Relaxed surfaces of Zr4Al2S (C2/m)

Miller indices refer to the conventional cell with roughly a = 11.3 Å, b = 3.7 Å, c = 8.1 Å, beta = 124.0°. A slab's termination, or an adsorbate's site, needn't be the most stable one. Unless it was free, the lattice is the bulk crystal's, which may come from another functional.

A (001) slab (4 Al, 2 S and 8 Zr atoms), relaxed in r2SCAN with the first 5 atoms held:
14
Lattice="3.6853 0 0 -1.8427 5.6795 0 0 0 26.5877" pbc="T T F"
Zr 0 4.028 12.137
Al 1.843 1.659 12.388
Zr 0 0.503 14.2
S 0 4.568 14.628
Zr 1.843 2.954 15.057
S 0 0.043 7.603
Zr 1.843 1.752 7.638
Zr 0 4.185 8.52
Al 1.843 2.952 10.204
Zr 0 0.578 10.293
Al 0 1.784 16.858
Zr 0 5.123 17.12
Zr 1.843 2.963 18.732
Al 0 0.557 19.145

A (001) slab with H added as an adsorbate (8 Al, 1 H, 4 S and 16 Zr atoms), relaxed in r2SCAN with the first 18 atoms held:
29
Lattice="1.8427 5.6795 0 -7.3707 0 0 0 0 26.5877" pbc="T T F"
Al -3.685 0.557 6.193
Al 0 0.557 6.193
Zr -5.528 2.963 6.606
Zr -1.843 2.963 6.606
Zr -3.685 5.123 8.217
Zr 0 5.123 8.217
Al -3.685 1.784 8.48
Al 0 1.784 8.48
Zr -5.528 2.954 10.281
Zr -1.843 2.954 10.281
S -3.685 4.568 10.709
S 0 4.568 10.709
Zr -3.685 0.503 11.138
Zr 0 0.503 11.138
Al -5.528 1.659 12.95
Al -1.843 1.659 12.95
Zr -3.685 4.028 13.2
Zr 0 4.028 13.2
Zr -3.681 0.584 15.048
Zr -0.007 0.585 15.044
Al -5.532 2.934 15.121
Al -1.839 2.948 15.129
Zr -3.71 4.174 16.787
Zr 0.027 4.161 16.81
S -0.01 0.044 17.738
Zr -5.504 1.706 17.678
Zr -1.866 1.729 17.685
S -1.831 5.65 17.73
H -3.695 2.749 18.295

A (001) slab with H added as an adsorbate (8 Al, 1 H, 4 S and 16 Zr atoms), relaxed in r2SCAN with the first 20 atoms held:
29
Lattice="1.8427 5.6795 0 -7.3707 0 0 0 0 26.5877" pbc="T T F"
S -3.685 0.043 6.353
S 0 0.043 6.353
Zr -5.528 1.752 6.388
Zr -1.843 1.752 6.388
Zr -3.685 4.185 7.27
Zr 0 4.185 7.27
Zr -3.685 0.578 9.043
Zr 0 0.578 9.043
Al -5.528 2.952 8.954
Al -1.843 2.952 8.954
Zr -3.685 4.028 10.887
Zr 0 4.028 10.887
Al -5.528 1.659 11.138
Al -1.843 1.659 11.138
Zr -3.685 0.503 12.95
Zr 0 0.503 12.95
S -3.685 4.568 13.378
S 0 4.568 13.378
Zr -5.528 2.954 13.807
Zr -1.843 2.954 13.807
Al 0.012 1.707 15.559
Al -3.695 1.785 15.607
Zr -3.656 5.077 15.863
Zr -0.031 5.15 15.931
Zr -5.574 3.001 17.436
Zr -1.794 2.888 17.465
H -0.027 3.962 17.631
Al -3.866 0.63 17.915
Al 0.176 0.592 17.887
